Relaxed point defects in AsIZnCd (Pna21)

Each is one defect in a periodic cell, named by the atoms that it adds and removes. Nearby atoms may have rearranged, and its site needn't be the most stable one. Unless it was free, the lattice is the bulk crystal's, which may come from another functional.

Li in place of one Zn atom (As12Cd12I12LiZn11, charge +1), relaxed in r2SCAN+rVV10:
48
Lattice="-7.4904 0 7.2745 0 -8.7156 7.2745 7.4904 8.7156 7.2745" pbc="T T T"
Cd 0.34 0.781 2.294
As -0.746 -1.055 3.674
Cd 3.02 4.465 5.901
Cd 0.01 -0.438 6.046
Li 3.105 0.245 6.022
Zn -0.623 -5.664 6.6
Zn -4.311 1.247 6.554
Zn -0.519 3.212 6.65
I -2.993 -1.1 7.289
As 3.52 2.354 7.251
I 0.631 -3.224 7.358
As 1.118 1.605 7.369
Cd 3.552 3.544 9.517
Cd -3.383 -5.041 9.664
Cd 0.436 0.781 9.727
Zn -3.116 -1.362 10.106
Zn 0.632 -2.913 10.241
Zn 4.467 7.382 10.323
Zn 0.705 5.959 10.446
Zn -6.849 -2.908 10.468
Zn 4.392 -1.426 10.477
I -4.327 1.025 10.732
As -0.847 -1.151 10.777
As 2.895 -3.186 10.889
As -4.531 -3.107 10.854
As 2.995 5.607 10.871
I -4.373 -7.686 11.006
I 6.741 3.48 11.007
I -0.566 -5.325 11.071
I -0.602 3.462 11.134
I 3.105 0.955 11.203
Cd -3.971 -3.786 13.242
Cd -0.484 -0.654 13.255
Cd 3.545 4.977 13.275
Zn 0.204 3.195 13.646
Zn 3.122 1.202 14.091
As -6.6 -7.379 14.438
As -2.814 -5.733 14.426
As 4.585 3.024 14.528
As 0.773 1.151 14.57
I 0.59 -3.123 14.741
I 4.353 -1.188 14.741
I 0.62 5.537 14.706
I -3.055 -1.404 14.846
Cd -3.523 -4.971 16.726
Cd 0.236 0.963 17.069
As -0.831 -1.066 18.196
Cd -0.471 -0.536 20.651

Li in place of one Zn atom (As12Cd12I12LiZn11, atomic moments summing to 0.6 μB), relaxed in r2SCAN+rVV10:
48
Lattice="-7.4904 0 7.2745 0 -8.7156 7.2745 7.4904 8.7156 7.2745" pbc="T T T"
Cd 0.284 0.779 2.334
As -0.799 -1.129 3.638
Cd -0.138 -0.516 6.038
Cd 3.306 4.96 6.062
Li 3.319 0.834 6.229
Zn -0.654 -5.697 6.574
Zn -4.372 1.317 6.654
Zn -0.591 2.971 6.683
I -3.082 -1.061 7.344
As 1.082 1.421 7.281
As 4.321 2.957 7.257
I 0.615 -3.279 7.371
Cd -3.368 3.689 9.62
Cd -3.379 -5.073 9.672
Cd 0.387 0.789 9.662
Cd 4.033 3.636 9.69
Zn 0.653 -2.93 10.248
Zn -3.099 -1.375 10.187
Zn -6.846 -2.896 10.288
Zn 0.638 5.78 10.31
Zn 4.397 7.367 10.344
Zn 4.391 -1.414 10.364
As -4.551 -3.125 10.83
As -0.816 -1.166 10.798
I -4.354 1.016 10.804
As 2.917 -3.167 10.885
As 2.926 5.597 10.879
I -4.371 -7.664 11.042
I -0.59 -5.343 11.043
I 6.883 3.384 11.018
I 3.147 1.017 11.101
I -0.624 3.36 11.092
Cd -4.053 -3.681 13.271
Cd -0.359 -0.712 13.282
Cd 3.345 5.045 13.334
Zn 3.074 1.377 13.924
Zn -0.835 2.896 13.961
As -6.683 -7.453 14.446
As -2.9 -5.631 14.46
As 0.768 1.243 14.491
As 4.558 3.122 14.493
I 0.58 -3.262 14.711
I 4.299 -1.059 14.719
I 0.481 5.384 14.7
I -3.052 -1.236 14.758
Cd 0.322 0.723 16.942
As -0.82 -1.189 18.175
Cd -0.396 -0.714 20.64

Li in place of one Zn atom (As24Cd24I24LiZn23, charge -1), relaxed in r2SCAN+rVV10:
96
Lattice="7.4904 8.7156 -7.2745 -7.4904 -8.7156 -7.2745 -14.9808 8.7156 0" pbc="T T T"
Cd -7.155 0.712 -12.151
Cd 0.312 0.671 -12.194
Cd -10.905 3.651 -12.155
Cd -3.376 3.638 -12.148
Zn -10.632 7.34 -11.563
Zn -3.137 -1.386 -11.535
Zn -14.382 5.749 -11.477
Zn -6.887 5.748 -11.519
As -4.609 -3.15 -10.998
As -8.343 -1.212 -10.963
As -12.079 5.57 -10.958
As -4.594 5.558 -10.976
As -8.346 7.511 -10.952
I -11.859 9.742 -10.963
As -15.844 7.516 -10.914
I -11.856 1.042 -10.781
I -4.373 1.039 -10.771
I -15.587 3.309 -10.78
I -8.108 3.318 -10.78
I -0.625 3.285 -10.783
Cd -4.088 -3.678 -8.562
Cd -11.621 -3.674 -8.513
Cd -15.344 -0.692 -8.517
Cd -7.868 -0.722 -8.505
Cd 3.441 4.86 -8.521
Cd -11.609 5.045 -8.502
Cd -4.133 5.059 -8.518
Cd -0.35 7.962 -8.484
Cd -7.885 8.055 -8.495
Cd -15.325 8.204 -8.5
Li -11.682 9.704 -8.22
Zn -19.348 1.375 -7.965
Zn -8.121 -5.732 -7.919
Zn -11.874 1.345 -7.899
Zn -4.383 1.344 -7.861
Zn -15.591 3.007 -7.918
Zn -8.124 2.983 -7.895
Zn 3.131 10.049 -7.879
Zn -4.366 10.087 -7.869
Zn -0.616 11.693 -7.903
Zn -0.665 2.85 -7.796
Zn -8.143 11.789 -7.772
As -6.657 -7.495 -7.354
As -17.887 3.132 -7.352
As -10.413 -5.588 -7.335
As -14.16 1.217 -7.318
As -6.68 1.205 -7.327
As 1.017 1.304 -7.343
As -10.415 3.107 -7.34
As -2.953 3.139 -7.319
As 0.829 9.92 -7.333
As -6.661 9.977 -7.339
As -10.432 11.637 -7.345
As -2.903 11.855 -7.326
I -18.12 -1.061 -7.166
I -14.407 5.435 -7.166
I -6.893 5.403 -7.151
I 4.341 7.636 -7.151
I -14.394 -3.306 -7.137
I -6.893 -3.314 -7.15
I -10.654 -1.067 -7.134
I -3.186 -1.08 -7.14
I 0.573 5.389 -7.136
I -10.56 7.505 -7.076
I -3.162 7.662 -7.133
I -6.858 14.185 -7.113
Cd 0.253 0.64 -5.032
Cd -10.906 12.43 -5.006
Cd -14.647 0.723 -4.859
Cd -7.153 0.692 -4.874
Cd -18.379 3.684 -4.912
Cd -10.909 3.654 -4.899
Cd -3.394 3.65 -4.859
Cd -7.172 9.422 -4.906
Zn -14.384 5.71 -4.28
Zn -6.898 5.743 -4.263
Zn 0.591 5.731 -4.301
Zn -6.899 -3.019 -4.243
Zn -10.628 -1.38 -4.239
Zn -3.157 -1.419 -4.245
Zn -3.146 7.337 -4.243
Zn -10.656 7.357 -4.225
As -8.335 -1.226 -3.677
As -12.095 5.558 -3.686
As -4.609 5.569 -3.69
As -15.843 7.485 -3.715
As -8.349 7.509 -3.69
As -4.614 -3.174 -3.65
I -11.844 1.039 -3.498
I -4.359 1.036 -3.504
I -15.608 3.316 -3.509
I -8.104 3.313 -3.509
I -0.603 3.3 -3.514
I -11.861 9.766 -3.515
Cd -15.358 8.038 -1.275
Cd -11.617 5.045 -1.232
